Relaxed structures: P63/mmc Ru(0001) on I4/m Hf5Te4(110)

14 cells of Ru(0001) on 3 of Hf5Te4(110), with [5-720] along [1-13]; the film is strained by +1.2% and −4.5% in the plane and +1.0% along its normal. The learned potential PET-MAD placed the film on the substrate, for up to three pairs of terminations. DFT then relaxed up to 6 Å on each side of the interface, with the rest of the substrate held and the rest of the film rigid, and the same atoms of each slab alone.

The interface (Hf30Ru84Te24), relaxed in r2SCAN+rVV10:
138
Lattice="5.6602 7.5406 0 -5.6602 7.5406 0 0 0 40.32" pbc="T T F"
Te -1.888 5.839 7.399
Te 1.885 5.839 7.399
Te -0.001 13.38 7.399
Hf -3.777 7.97 7.817
Hf -0.004 7.97 7.817
Hf 3.769 7.97 7.817
Te 0 2.562 8.118
Te -1.887 10.103 8.118
Te 1.886 10.103 8.118
Hf -3.774 5.094 9.501
Hf 0 5.094 9.501
Hf 3.773 5.094 9.501
Hf -1.891 7.534 10.01
Hf 1.883 7.534 10.01
Hf 5.656 7.534 10.01
Hf -3.773 9.966 10.369
Hf 0 9.966 10.369
Hf 3.774 9.966 10.369
Te -1.887 5.004 11.721
Te 1.887 5.004 11.721
Te 0 12.544 11.721
Hf -3.773 7.104 12.388
Hf 0 7.104 12.388
Hf 3.774 7.104 12.388
Te 0 1.761 12.497
Te -1.887 9.302 12.497
Te 1.887 9.302 12.497
Te -3.773 5.779 14.964
Te 0 5.779 14.964
Te 3.773 5.779 14.964
Hf 0 0.436 15.073
Hf -1.887 7.977 15.073
Hf 1.887 7.977 15.073
Te -1.883 2.549 15.675
Te 1.877 2.557 15.654
Te 0.002 10.101 15.66
Hf -1.884 5.109 17.086
Hf 1.886 5.118 17.081
Hf -0.022 12.657 17.103
Hf -3.757 7.557 17.496
Hf -0.011 7.571 17.49
Hf 3.767 7.562 17.517
Hf 0.001 2.497 17.843
Hf 1.887 10.044 17.834
Hf -1.903 10.088 17.817
Te 0.019 4.997 19.311
Te 1.897 12.541 19.298
Te 3.755 5.051 19.364
Te -3.727 9.396 19.913
Te -0.039 9.475 19.919
Hf -1.858 7.14 20.018
Hf 1.764 7.184 19.976
Te 3.783 9.413 19.966
Hf 0.006 14.691 20.031
Ru 0.601 5.183 22.212
Ru 0.21 7.869 22.234
Ru 1.013 2.506 22.343
Ru -1.407 3.58 22.334
Ru 3.047 4.14 22.318
Ru -4.183 7.32 22.301
Ru 4.661 8.409 22.348
Ru -2.233 8.938 22.327
Ru 2.231 9.456 22.322
Ru -0.195 10.588 22.338
Ru 1.819 12.222 22.268
Ru -0.614 13.242 22.299
Ru -1.812 6.24 22.41
Ru 2.668 6.795 22.37
Ru -0.508 2.344 24.424
Ru 1.521 3.966 24.372
Ru -0.891 4.999 24.43
Ru -3.339 6.094 24.443
Ru 1.095 6.633 24.38
Ru -1.312 7.73 24.445
Ru 3.123 8.265 24.441
Ru -3.746 8.797 24.409
Ru 0.709 9.332 24.389
Ru -1.717 10.421 24.431
Ru 2.731 10.961 24.399
Ru 0.312 12.024 24.4
Ru -0.095 14.695 24.396
Ru 3.549 5.543 24.45
Ru 0.997 2.503 26.559
Ru -1.43 3.575 26.568
Ru 3.016 4.111 26.567
Ru 0.597 5.187 26.562
Ru -1.831 6.271 26.568
Ru 2.61 6.81 26.556
Ru -4.261 7.354 26.56
Ru 0.196 7.888 26.564
Ru 4.639 8.422 26.573
Ru -2.243 8.969 26.563
Ru 2.204 9.509 26.553
Ru -0.213 10.576 26.571
Ru 1.806 12.187 26.57
Ru -0.616 13.266 26.569
Ru -0.515 2.334 28.727
Ru 1.506 3.95 28.727
Ru -0.92 5.027 28.727
Ru 3.528 5.566 28.727
Ru -3.345 6.105 28.727
Ru 1.102 6.643 28.727
Ru -1.324 7.72 28.727
Ru 3.123 8.259 28.727
Ru -3.75 8.798 28.727
Ru 0.698 9.336 28.727
Ru -1.728 10.414 28.727
Ru 2.719 10.952 28.727
Ru 0.293 12.029 28.727
Ru -0.111 14.722 28.727
Ru 0.99 2.508 30.89
Ru -1.436 3.585 30.89
Ru 3.012 4.124 30.89
Ru 0.586 5.201 30.89
Ru -1.84 6.278 30.89
Ru 2.607 6.817 30.89
Ru -4.266 7.355 30.89
Ru 0.181 7.894 30.89
Ru 4.629 8.433 30.89
Ru -2.244 8.971 30.89
Ru 2.203 9.51 30.89
Ru -0.223 10.587 30.89
Ru 1.799 12.203 30.89
Ru -0.627 13.28 30.89
Ru -0.527 2.345 32.969
Ru 1.494 3.961 32.969
Ru -0.931 5.038 32.969
Ru 3.516 5.577 32.969
Ru -3.357 6.115 32.969
Ru 1.09 6.654 32.969
Ru -1.336 7.731 32.969
Ru 3.111 8.27 32.969
Ru -3.762 8.808 32.969
Ru 0.686 9.347 32.969
Ru -1.74 10.424 32.969
Ru 2.707 10.963 32.969
Ru 0.281 12.04 32.969
Ru -0.123 14.733 32.969

The strained slab of P63/mmc Ru(0001) alone (Ru84), relaxed in r2SCAN+rVV10:
84
Lattice="5.6602 7.5406 0 -5.6602 7.5406 0 0 0 24" pbc="T T F"
Ru 0.997 2.507 6.68
Ru -1.429 3.585 6.68
Ru 3.019 4.123 6.68
Ru 0.593 5.2 6.68
Ru -1.833 6.278 6.68
Ru 2.615 6.816 6.68
Ru -4.259 7.355 6.68
Ru 0.189 7.893 6.68
Ru 4.636 8.432 6.68
Ru -2.237 8.971 6.68
Ru 2.21 9.509 6.68
Ru -0.216 10.587 6.68
Ru 1.806 12.202 6.68
Ru -0.62 13.28 6.68
Ru -0.522 2.344 8.752
Ru 1.499 3.959 8.752
Ru -0.926 5.037 8.752
Ru 3.521 5.575 8.752
Ru -3.352 6.114 8.752
Ru 1.095 6.652 8.752
Ru -1.331 7.73 8.752
Ru 3.116 8.268 8.752
Ru -3.756 8.807 8.752
Ru 0.691 9.345 8.752
Ru -1.735 10.423 8.752
Ru 2.712 10.961 8.752
Ru 0.286 12.039 8.752
Ru -0.118 14.732 8.752
Ru 0.987 2.508 10.9
Ru -1.439 3.585 10.9
Ru 3.009 4.123 10.9
Ru 0.583 5.201 10.9
Ru -1.843 6.278 10.9
Ru 2.604 6.816 10.9
Ru -4.269 7.355 10.9
Ru 0.179 7.894 10.9
Ru 4.626 8.432 10.9
Ru -2.247 8.971 10.9
Ru 2.2 9.51 10.9
Ru -0.226 10.587 10.9
Ru 1.796 12.203 10.9
Ru -0.63 13.28 10.9
Ru -0.519 2.344 13.069
Ru 1.503 3.96 13.069
Ru -0.923 5.037 13.069
Ru 3.524 5.576 13.069
Ru -3.349 6.115 13.069
Ru 1.099 6.653 13.069
Ru -1.327 7.731 13.069
Ru 3.12 8.269 13.069
Ru -3.753 8.808 13.069
Ru 0.694 9.346 13.069
Ru -1.732 10.424 13.069
Ru 2.716 10.962 13.069
Ru 0.29 12.039 13.069
Ru -0.114 14.732 13.069
Ru 0.987 2.518 15.231
Ru -1.439 3.595 15.231
Ru 3.008 4.134 15.231
Ru 0.582 5.211 15.231
Ru -1.843 6.288 15.231
Ru 2.604 6.827 15.231
Ru -4.269 7.365 15.231
Ru 0.178 7.904 15.231
Ru 4.626 8.443 15.231
Ru -2.248 8.981 15.231
Ru 2.2 9.52 15.231
Ru -0.226 10.597 15.231
Ru 1.795 12.213 15.231
Ru -0.63 13.29 15.231
Ru -0.53 2.355 17.31
Ru 1.491 3.971 17.31
Ru -0.935 5.048 17.31
Ru 3.513 5.587 17.31
Ru -3.361 6.125 17.31
Ru 1.087 6.664 17.31
Ru -1.339 7.741 17.31
Ru 3.108 8.28 17.31
Ru -3.765 8.819 17.31
Ru 0.683 9.357 17.31
Ru -1.743 10.434 17.31
Ru 2.704 10.973 17.31
Ru 0.278 12.05 17.31
Ru -0.126 14.743 17.31
